Relaxed surfaces of Ba2SiS2Te2 (P21/m)

Miller indices refer to the conventional cell with roughly a = 7.0 Å, b = 7.5 Å, c = 9.0 Å, beta = 108.5°. A slab's termination, or an adsorbate's site, needn't be the most stable one. Unless it was free, the lattice is the bulk crystal's, which may come from another functional.

A (10-1) slab (8 Ba, 8 S, 4 Si and 8 Te atoms), relaxed in r2SCAN+rVV10 with the first 14 atoms held:
28
Lattice="7.6167 0 0 0 9.4039 0 0 0 26.0794" pbc="T T F"
Si 1.904 3.345 10.466
S 1.904 1.279 11.029
Te 3.919 4.432 11.472
Te 7.506 4.432 11.472
Ba 1.904 7.453 11.636
S 5.713 7.901 11.556
Ba 5.713 1.502 12.051
Ba 1.904 2.853 14.029
Ba 5.713 6.306 14.443
S 1.904 5.858 14.524
Te 0.11 9.327 14.608
Te 3.698 9.327 14.608
S 5.713 3.076 15.05
Si 5.713 1.01 15.613
Ba 1.904 0.623 8.087
S 1.904 3.64 8.382
Te 0.083 7.214 8.439
Te 3.725 7.214 8.439
Ba 5.713 4.323 8.593
S 5.713 1.037 8.966
Si 5.713 8.328 9.441
Si 1.904 5.431 16.639
S 1.904 3.318 17.114
Ba 1.904 0.032 17.486
Te 3.892 6.544 17.64
Te 7.533 6.544 17.64
S 5.713 0.715 17.698
Ba 5.713 3.731 17.993
